Relaxed structures: R-3m Sb2Te3(0001) on Cmc21 Ag5SbS4(110)

4 cells of Sb2Te3(0001) on 1 of Ag5SbS4(110), with [10-10] along [1-10]; the film is strained by +0.2% and −1.8% in the plane and +0.8% along its normal. The learned potential PET-MAD placed the film on the substrate, for up to three pairs of terminations. DFT then relaxed up to 6 Å on each side of the interface, with the rest of the substrate held and the rest of the film rigid, and the same atoms of each slab alone.

The interface (40 Ag, 32 S, 32 Sb and 36 Te atoms), relaxed in r2SCAN+rVV10:
140
Lattice="7.2866 0 0 0 8.5809 0 0 0 71.68" pbc="T T F"
S 1.92 7.111 6.892
Ag 4.087 6.183 7.126
S 6.182 5.131 7.426
Ag 6.967 7.244 8.559
Ag 2.856 8.447 8.578
Ag 1.976 5.632 8.959
Sb 5.66 3.694 9.298
S 7.092 0.343 10.405
Ag 2.178 3.043 10.499
S 4.014 5.085 10.516
S 3.413 0.966 10.614
S 0.245 4.56 10.659
Ag 5.295 7.206 10.942
Sb 1.726 8.024 11.661
Ag 5.451 1.287 12.26
Ag 0.45 2.977 12.698
Ag 3.688 4.242 12.912
Ag 6.634 5.687 13.019
S 1.46 0.867 13.64
S 4.864 7.349 13.656
S 5.526 3.059 14.074
S 1.643 5.157 14.09
Ag 3.756 1.396 14.711
Ag 6.702 8.533 14.818
Ag 2.587 7.235 15.143
Ag 5.048 5.687 15.528
Sb 1.331 3.683 16.029
Ag 5.16 2.945 16.77
S 2.955 0.312 17.055
S 7.001 5.157 17.142
S 6.516 0.867 17.17
S 3.275 4.603 17.257
Ag 1.069 7.235 17.543
Sb 4.898 7.973 18.284
Ag 1.182 1.396 18.785
Ag 3.643 2.945 19.17
Ag 6.814 4.242 19.494
Ag 2.473 5.687 19.601
S 4.586 0.867 20.222
S 0.703 7.349 20.238
S 1.366 3.059 20.656
S 4.769 5.157 20.672
Ag 6.882 1.396 21.294
Ag 2.542 8.533 21.4
Ag 5.713 7.235 21.725
Ag 0.887 5.687 22.11
Sb 4.457 3.683 22.611
Ag 1 2.945 23.352
S 6.081 0.312 23.637
S 2.84 5.157 23.724
S 2.355 0.867 23.752
S 6.401 4.603 23.839
Ag 4.195 7.235 24.125
Sb 0.738 7.973 24.866
Ag 4.308 1.396 25.366
Ag 6.769 2.945 25.752
Ag 2.653 4.242 26.076
Ag 5.599 5.687 26.183
S 0.426 0.867 26.804
S 3.829 7.349 26.82
S 4.492 3.059 27.238
S 0.609 5.157 27.254
Ag 2.722 1.396 27.875
Ag 5.615 0.057 27.952
Ag 1.605 7.272 28.209
Ag 3.85 5.537 28.606
Sb 0.297 3.75 29.242
Ag 4.017 2.929 30.038
S 1.796 0.295 30.228
S 5.902 5.311 30.217
S 5.292 0.805 30.361
Ag 7.143 7.375 30.39
S 2.223 4.645 30.484
Sb 3.67 7.969 31.58
Ag 0.005 1.362 31.909
Ag 6.306 4.225 32.279
Ag 2.375 2.919 32.359
S 3.181 0.804 33.454
Ag 5.244 1.935 33.902
S 0.161 2.923 33.851
Te 0.722 0.79 36.499
Te 4.324 3.021 36.493
Te 0.727 5.167 36.487
Te 4.362 7.263 36.456
Sb 5.562 0.83 38.184
Sb 1.883 2.982 38.232
Sb 5.562 5.175 38.186
Sb 1.903 7.269 38.188
Te 3.105 0.855 40.21
Te 6.735 2.976 40.186
Te 3.107 5.112 40.21
Te 6.743 7.281 40.174
Sb 0.633 0.837 42.199
Sb 4.277 2.982 42.199
Sb 0.633 5.127 42.199
Sb 4.277 7.272 42.199
Te 5.484 0.838 43.916
Te 1.841 2.984 43.916
Te 5.484 5.129 43.916
Te 1.841 7.274 43.916
Te 3.093 0.838 46.968
Te 6.736 2.983 46.968
Te 3.093 5.129 46.968
Te 6.736 7.274 46.968
Sb 0.652 0.838 48.682
Sb 4.296 2.983 48.682
Sb 0.652 5.128 48.682
Sb 4.296 7.273 48.682
Te 5.503 0.838 50.672
Te 1.859 2.983 50.672
Te 5.503 5.128 50.672
Te 1.859 7.274 50.672
Sb 3.062 0.837 52.664
Sb 6.705 2.982 52.664
Sb 3.062 5.127 52.664
Sb 6.705 7.272 52.664
Te 0.626 0.838 54.38
Te 4.27 2.984 54.38
Te 0.626 5.129 54.38
Te 4.27 7.274 54.38
Te 5.522 0.838 57.432
Te 1.879 2.983 57.432
Te 5.522 5.129 57.432
Te 1.879 7.274 57.432
Sb 3.081 0.838 59.146
Sb 6.724 2.983 59.146
Sb 3.081 5.128 59.146
Sb 6.724 7.273 59.146
Te 0.63 0.84 61.13
Te 4.274 2.985 61.13
Te 0.63 5.13 61.13
Te 4.274 7.275 61.13
Sb 5.464 0.838 63.118
Sb 1.821 2.983 63.118
Sb 5.464 5.129 63.118
Sb 1.821 7.274 63.118
Te 3.022 0.839 64.824
Te 6.665 2.984 64.824
Te 3.022 5.129 64.824
Te 6.665 7.274 64.824

The strained slab of R-3m Sb2Te3(0001) alone (24 Sb and 36 Te atoms), relaxed in r2SCAN+rVV10:
60
Lattice="7.2866 0 0 0 8.5809 0 0 0 43.2" pbc="T T F"
Te 0.701 0.837 7.449
Te 4.344 2.983 7.449
Te 0.701 5.128 7.449
Te 4.344 7.273 7.449
Sb 5.544 0.838 9.155
Sb 1.901 2.983 9.155
Sb 5.544 5.128 9.155
Sb 1.901 7.273 9.155
Te 3.092 0.84 11.144
Te 6.735 2.985 11.144
Te 3.092 5.13 11.144
Te 6.735 7.276 11.144
Sb 0.639 0.838 13.126
Sb 4.282 2.983 13.126
Sb 0.639 5.128 13.126
Sb 4.282 7.273 13.126
Te 5.49 0.839 14.843
Te 1.846 2.985 14.843
Te 5.49 5.13 14.843
Te 1.846 7.275 14.843
Te 3.099 0.839 17.894
Te 6.742 2.984 17.894
Te 3.099 5.13 17.894
Te 6.742 7.275 17.894
Sb 0.658 0.839 19.608
Sb 4.301 2.984 19.608
Sb 0.658 5.129 19.608
Sb 4.301 7.274 19.608
Te 5.508 0.839 21.599
Te 1.865 2.984 21.599
Te 5.508 5.129 21.599
Te 1.865 7.275 21.599
Sb 3.068 0.838 23.59
Sb 6.711 2.983 23.59
Sb 3.068 5.128 23.59
Sb 6.711 7.273 23.59
Te 0.632 0.839 25.307
Te 4.275 2.985 25.307
Te 0.632 5.13 25.307
Te 4.275 7.275 25.307
Te 5.527 0.839 28.358
Te 1.884 2.984 28.358
Te 5.527 5.13 28.358
Te 1.884 7.275 28.358
Sb 3.087 0.839 30.073
Sb 6.73 2.984 30.073
Sb 3.087 5.129 30.073
Sb 6.73 7.274 30.073
Te 0.636 0.841 32.056
Te 4.279 2.986 32.056
Te 0.636 5.131 32.056
Te 4.279 7.276 32.056
Sb 5.469 0.839 34.044
Sb 1.826 2.985 34.044
Sb 5.469 5.13 34.044
Sb 1.826 7.275 34.044
Te 3.027 0.84 35.751
Te 6.671 2.985 35.751
Te 3.027 5.13 35.751
Te 6.671 7.275 35.751
